Relaxed crystal structures

MnAlCrO4 (Imma), relaxed in r2SCAN+U:
{"group": "Imma", "cell": {"a": 5.784, "b": 5.971, "c": 8.353}, "sites": [["Cr", "4a", 0, 0, 0], ["Al", "4d", 0.25, 0.25, 0.75], ["Mn", "4e", 0, 0.25, 0.3702], ["O", "8h", 0, 0.9627, 0.2394], ["O", "8i", 0.2266, 0.25, 0.9786]]}

NaCrPO4 (P42/m), relaxed in r2SCAN+U:
{"group": "P4_2/m", "cell": {"a": 4.661, "c": 9.232}, "sites": [["Cr", "2c", 0, 0.5, 0], ["P", "2e", 0, 0, 0.25], ["Na", "2f", 0.5, 0.5, 0.25], ["O", "8k", 0.2346, 0.1365, 0.3452]]}

NaCrPO4 (Fdd2), relaxed in r2SCAN+U:
{"group": "Fdd2", "cell": {"a": 5.716, "b": 11.586, "c": 9.677}, "sites": [["P", "8a", 0, 0, 0], ["Cr", "8a", 0, 0, 0.3477], ["Na", "8a", 0, 0, 0.6881], ["O", "16b", 0.1296, 0.9153, 0.0963], ["O", "16b", 0.1766, 0.0618, 0.9044]]}

KCrHfO4 (Pm), relaxed in r2SCAN+U:
{"group": "Pm", "cell": {"a": 5.257, "b": 3.142, "c": 6.503, "beta": 104.16}, "sites": [["Cr", "1a", 0, 0, 0], ["Hf", "1b", 0.5073, 0.5, 0.0219], ["K", "1a", 0.148, 0, 0.5099], ["O", "1b", 0.9018, 0.5, 0.1687], ["O", "1b", 0.1156, 0.5, 0.8444], ["O", "1a", 0.3753, 0, 0.1784], ["O", "1a", 0.617, 0, 0.8493]]}

CrGeO3(OH) (Pm), relaxed in r2SCAN+U:
{"group": "Pm", "cell": {"a": 4.748, "b": 2.865, "c": 4.393, "beta": 92.1}, "sites": [["Cr", "1a", 0, 0, 0], ["Ge", "1b", 0.479, 0.5, 0.5215], ["O", "1b", 0.8354, 0.5, 0.2649], ["O", "1b", 0.1555, 0.5, 0.7563], ["O", "1a", 0.3333, 0, 0.2863], ["O", "1a", 0.6546, 0, 0.7317], ["H", "1b", 0.964, 0.5, 0.4535]]}

CrSiO3(OH) (Pm), relaxed in r2SCAN+U:
{"group": "Pm", "cell": {"a": 4.607, "b": 2.73, "c": 4.348, "beta": 91.98}, "sites": [["Cr", "1a", 0, 0, 0], ["Si", "1b", 0.4809, 0.5, 0.5196], ["O", "1b", 0.8238, 0.5, 0.275], ["O", "1b", 0.1697, 0.5, 0.7471], ["O", "1a", 0.3393, 0, 0.2964], ["O", "1a", 0.6482, 0, 0.7225], ["H", "1b", 0.9652, 0.5, 0.4598]]}
